Relaxed structures: P63/mmc Ti(0001) on I41/a CaWO4(112)

14 cells of Ti(0001) on 2 of CaWO4(112), with [5-4-10] along [1-10]; the film is strained by +0.3% and −4.7% in the plane and +1.2% along its normal. The learned potential PET-MAD placed the film on the substrate, for up to three pairs of terminations. DFT then relaxed up to 6 Å on each side of the interface, with the rest of the substrate held and the rest of the film rigid, and the same atoms of each slab alone.

The interface (Ca24O96Ti70W24), relaxed in r2SCAN+rVV10:
214
Lattice="0 7.3846 0 -13.464 0 0 0 0 43.2" pbc="T T F"
O -13.268 5.688 7.067
O -6.536 5.688 7.067
O -9.557 5.942 7.99
O -2.825 5.942 7.99
O -11.752 0.399 8.198
O -5.02 0.399 8.198
O -9.149 1.527 8.376
O -2.417 1.527 8.376
W -10.117 0.044 8.771
W -3.385 0.044 8.771
W -13.462 5.483 8.753
W -6.73 5.483 8.753
Ca -6.837 1.698 8.94
Ca -0.105 1.698 8.94
Ca -9.975 3.776 8.898
Ca -3.243 3.776 8.898
O -7.674 3.942 8.945
O -0.942 3.942 8.945
O -11.854 5.08 9.463
O -5.122 5.08 9.463
O -7.436 6.965 9.559
O -0.704 6.965 9.559
O -11.46 2.258 10.133
O -4.728 2.258 10.133
O -10.133 7.13 10.559
O -3.401 7.13 10.559
O -7.493 2.203 11.113
O -0.76 2.203 11.113
O -9.673 4.058 11.202
O -2.941 4.058 11.202
O -7.091 5.136 11.636
O -0.359 5.136 11.636
W -11.451 1.849 11.875
W -4.719 1.849 11.875
W -8.081 3.684 11.921
W -1.349 3.684 11.921
Ca -11.461 5.554 11.859
Ca -4.729 5.554 11.859
Ca -8.114 7.351 11.876
Ca -1.382 7.351 11.876
O -12.452 0.387 12.12
O -5.72 0.387 12.12
O -9.841 1.552 12.592
O -3.108 1.552 12.592
O -12.102 3.298 12.696
O -5.37 3.298 12.696
O -9.43 5.851 13.233
O -2.697 5.851 13.233
O -8.112 3.38 13.675
O -1.38 3.38 13.675
O -12.161 5.915 14.201
O -5.429 5.915 14.201
O -7.699 0.312 14.306
O -0.967 0.312 14.306
O -11.818 1.469 14.723
O -5.086 1.469 14.723
W -12.807 0 14.998
W -6.075 0 14.998
Ca -9.441 1.846 14.998
Ca -2.709 1.846 14.998
Ca -12.807 3.692 14.998
Ca -6.075 3.692 14.998
W -9.441 5.538 14.998
W -2.709 5.538 14.998
O -10.43 4.069 15.273
O -3.698 4.069 15.273
O -7.818 5.226 15.69
O -1.086 5.226 15.69
O -10.088 7.008 15.795
O -3.356 7.008 15.795
O -7.404 2.158 16.32
O -0.672 2.158 16.32
O -12.819 7.072 16.763
O -6.087 7.072 16.763
O -10.136 2.223 17.288
O -3.404 2.223 17.288
O -12.406 4.004 17.393
O -5.674 4.004 17.393
O -9.793 5.162 17.81
O -3.061 5.162 17.81
Ca -10.782 0 18.085
Ca -4.05 0 18.085
W -7.416 1.846 18.085
W -0.684 1.846 18.085
W -10.782 3.692 18.085
W -4.05 3.692 18.085
Ca -7.416 5.538 18.085
Ca -0.684 5.538 18.085
O -8.405 0.377 18.361
O -1.673 0.377 18.361
O -12.525 1.534 18.777
O -5.793 1.534 18.777
O -8.063 3.315 18.883
O -1.331 3.315 18.883
O -12.111 5.851 19.408
O -5.379 5.851 19.408
O -10.794 3.38 19.85
O -4.062 3.38 19.85
O -3.582 0.387 20.407
O -1.29 5.922 20.434
O -10.376 0.362 20.512
O -8.116 5.912 20.504
O -0.976 1.411 20.868
O -7.767 1.393 20.951
W -2.009 0.009 21.149
W -12.095 5.411 21.122
W -5.285 5.402 21.135
Ca -8.806 3.626 21.189
Ca -1.946 3.636 21.236
Ca -5.277 1.752 21.279
W -8.808 7.377 21.264
O -13.019 3.931 21.365
Ca -12.036 1.81 21.468
O -6.243 3.906 21.599
O -3.6 5.314 21.711
O -10.466 5.203 21.837
O -5.894 6.848 21.962
O -12.698 6.783 22.101
O -3.42 2.337 22.679
O -10.008 2.35 22.809
O -2.144 7.356 22.983
O -8.931 7.25 23.096
O -8.136 4.582 23.282
O -13.094 1.887 23.431
O -6.278 1.851 23.442
O -1.236 4.566 23.361
W -6.732 3.561 23.805
O -5.414 4.861 24.037
Ca -3.221 5.424 24.049
Ca -10.146 5.264 24.131
Ca -6.68 6.929 24.092
Ca -0.078 7.061 24.135
W -2.747 1.715 24.322
W -9.572 1.518 24.446
W -0.749 3.089 24.381
O -10.734 0.077 25.365
O -10.04 3.247 25.441
O -2.147 0.109 25.574
O -7.97 0.708 25.624
O -4.057 2.464 25.601
O -11.985 5.128 25.576
O -6.947 3.714 25.718
O -5.057 7.092 25.804
O -12.952 2.407 25.877
Ti -11.206 1.824 26.46
Ti -8.427 2.503 26.509
Ti -0.868 1.319 26.698
Ti -3.689 0.806 26.832
Ti -2.646 3.441 26.759
Ti -13.247 4.191 26.806
Ti -5.466 2.949 26.892
Ti -11.987 6.602 26.904
Ti -9.271 7.168 26.9
Ti -6.511 0.336 27.021
Ti -10.406 4.441 26.99
Ti -4.611 5.587 27.039
Ti -1.846 6.033 26.967
Ti -7.486 4.997 27.168
Ti -0.343 7.072 29.042
Ti -2.234 1.76 29.116
Ti -9.884 2.76 29.107
Ti -1.334 4.369 29.145
Ti -10.922 0.222 29.199
Ti -5.109 1.251 29.237
Ti -12.805 2.294 29.222
Ti -7.043 3.265 29.195
Ti -4.159 3.865 29.169
Ti -11.975 4.92 29.217
Ti -9.137 5.484 29.236
Ti -8.034 0.679 29.315
Ti -6.117 6.002 29.279
Ti -3.277 6.549 29.266
Ti -6.506 0.276 31.561
Ti -3.62 0.804 31.561
Ti -0.735 1.331 31.561
Ti -11.314 1.859 31.561
Ti -8.429 2.386 31.561
Ti -5.544 2.914 31.561
Ti -2.659 3.441 31.561
Ti -13.238 3.969 31.561
Ti -10.352 4.496 31.561
Ti -7.467 5.024 31.561
Ti -4.582 5.551 31.561
Ti -1.697 6.078 31.561
Ti -12.276 6.606 31.561
Ti -9.391 7.133 31.561
Ti -10.925 0.192 33.938
Ti -8.04 0.719 33.938
Ti -5.155 1.247 33.938
Ti -2.27 1.774 33.938
Ti -12.849 2.302 33.938
Ti -9.964 2.829 33.938
Ti -7.079 3.357 33.938
Ti -4.194 3.884 33.938
Ti -1.308 4.412 33.938
Ti -11.887 4.939 33.938
Ti -9.002 5.467 33.938
Ti -6.117 5.994 33.938
Ti -3.232 6.521 33.938
Ti -0.347 7.049 33.938
Ti -6.497 0.251 36.143
Ti -3.612 0.778 36.143
Ti -0.727 1.305 36.143
Ti -11.306 1.833 36.143
Ti -8.42 2.36 36.143
Ti -5.535 2.888 36.143
Ti -2.65 3.415 36.143
Ti -13.229 3.943 36.143
Ti -10.344 4.47 36.143
Ti -7.459 4.998 36.143
Ti -4.574 5.525 36.143
Ti -1.688 6.053 36.143
Ti -12.267 6.58 36.143
Ti -9.382 7.108 36.143

The strained slab of P63/mmc Ti(0001) alone (Ti70), relaxed in r2SCAN+rVV10:
70
Lattice="0 7.3846 0 -13.464 0 0 0 0 22.4" pbc="T T F"
Ti -6.47 0.204 6.611
Ti -3.588 0.732 6.609
Ti -0.699 1.258 6.608
Ti -11.28 1.786 6.612
Ti -8.395 2.314 6.607
Ti -5.51 2.841 6.613
Ti -2.622 3.369 6.609
Ti -13.205 3.896 6.61
Ti -10.316 4.424 6.611
Ti -7.434 4.951 6.609
Ti -4.547 5.478 6.607
Ti -1.663 6.006 6.614
Ti -12.241 6.534 6.607
Ti -9.357 7.06 6.61
Ti -10.92 0.133 8.801
Ti -8.035 0.663 8.799
Ti -5.149 1.19 8.803
Ti -2.264 1.716 8.798
Ti -12.844 2.245 8.801
Ti -9.958 2.772 8.801
Ti -7.075 3.3 8.8
Ti -4.186 3.828 8.8
Ti -1.303 4.354 8.803
Ti -11.883 4.882 8.798
Ti -8.995 5.41 8.802
Ti -6.111 5.935 8.799
Ti -3.228 6.465 8.801
Ti -0.339 6.992 8.8
Ti -6.516 0.228 11.203
Ti -3.631 0.755 11.203
Ti -0.746 1.283 11.203
Ti -11.325 1.81 11.203
Ti -8.44 2.338 11.203
Ti -5.554 2.865 11.203
Ti -2.669 3.393 11.203
Ti -13.248 3.92 11.203
Ti -10.363 4.448 11.203
Ti -7.478 4.975 11.203
Ti -4.593 5.503 11.203
Ti -1.708 6.03 11.203
Ti -12.286 6.558 11.203
Ti -9.401 7.085 11.203
Ti -10.936 0.143 13.58
Ti -8.051 0.671 13.58
Ti -5.166 1.198 13.58
Ti -2.281 1.726 13.58
Ti -12.86 2.253 13.58
Ti -9.974 2.781 13.58
Ti -7.089 3.308 13.58
Ti -4.204 3.836 13.58
Ti -1.319 4.363 13.58
Ti -11.898 4.891 13.58
Ti -9.013 5.418 13.58
Ti -6.128 5.946 13.58
Ti -3.242 6.473 13.58
Ti -0.357 7.001 13.58
Ti -6.508 0.202 15.784
Ti -3.622 0.73 15.784
Ti -0.737 1.257 15.784
Ti -11.316 1.785 15.784
Ti -8.431 2.312 15.784
Ti -5.546 2.84 15.784
Ti -2.661 3.367 15.784
Ti -13.24 3.895 15.784
Ti -10.354 4.422 15.784
Ti -7.469 4.949 15.784
Ti -4.584 5.477 15.784
Ti -1.699 6.004 15.784
Ti -12.278 6.532 15.784
Ti -9.393 7.059 15.784
